Relaxed crystal structures

LaNbO4 (I41/a), relaxed in r2SCAN:
{"group": "I4_1/a", "origin": 2, "cell": {"a": 5.406, "c": 11.625}, "sites": [["La", "4b", 0, 0.25, 0.625], ["Nb", "4a", 0, 0.25, 0.125], ["O", "16f", 0.1609, 0.0067, 0.2109]]}

LaNbO4 (I41/a), relaxed in PBEsol:
{"group": "I4_1/a", "origin": 2, "cell": {"a": 5.37, "c": 11.498}, "sites": [["La", "4b", 0, 0.25, 0.625], ["Nb", "4a", 0, 0.25, 0.125], ["O", "16f", 0.1641, 0.0069, 0.2121]]}

LaNbO4 (C2/c), relaxed in PBEsol:
{"group": "I2/a", "cell": {"a": 5.156, "b": 11.422, "c": 5.554, "beta": 94.92}, "sites": [["La", "4e", 0.25, 0.6305, 0], ["Nb", "4e", 0.25, 0.1003, 0], ["O", "8f", 0.0425, 0.0315, 0.2352], ["O", "8f", 0.4883, 0.2046, 0.1488]]}

La2ScNbO7 (Imma), relaxed in r2SCAN:
{"group": "Imma", "cell": {"a": 7.6, "b": 7.501, "c": 10.661}, "sites": [["Sc", "4a", 0, 0, 0], ["Nb", "4c", 0.25, 0.25, 0.25], ["La", "4b", 0, 0, 0.5], ["La", "4d", 0.25, 0.25, 0.75], ["O", "4e", 0, 0.25, 0.9087], ["O", "4e", 0, 0.25, 0.3147], ["O", "4e", 0, 0.25, 0.6222], ["O", "16j", 0.2123, 0.4436, 0.1261]]}

LaHfNbO6 (Imm2), relaxed in r2SCAN:
{"group": "Imm2", "cell": {"a": 3.757, "b": 5.287, "c": 10.696}, "sites": [["Nb", "2a", 0, 0, 0], ["La", "2a", 0, 0, 0.3336], ["Hf", "2a", 0, 0, 0.6636], ["O", "4d", 0, 0.2782, 0.5135], ["O", "4d", 0, 0.2656, 0.1491], ["O", "4d", 0, 0.2203, 0.841]]}

La2AlNbO6 (P-1), relaxed in r2SCAN:
{"group": "P-1", "cell": {"a": 5.383, "b": 5.507, "c": 5.552, "alpha": 63.14, "beta": 62.29, "gamma": 61.33}, "sites": [["La", "2i", 0.2489, 0.2508, 0.2462], ["Al", "1a", 0, 0, 0], ["Nb", "1h", 0.5, 0.5, 0.5], ["O", "2i", 0.1749, 0.296, 0.7994], ["O", "2i", 0.2418, 0.8357, 0.6877], ["O", "2i", 0.3075, 0.7608, 0.1704]]}
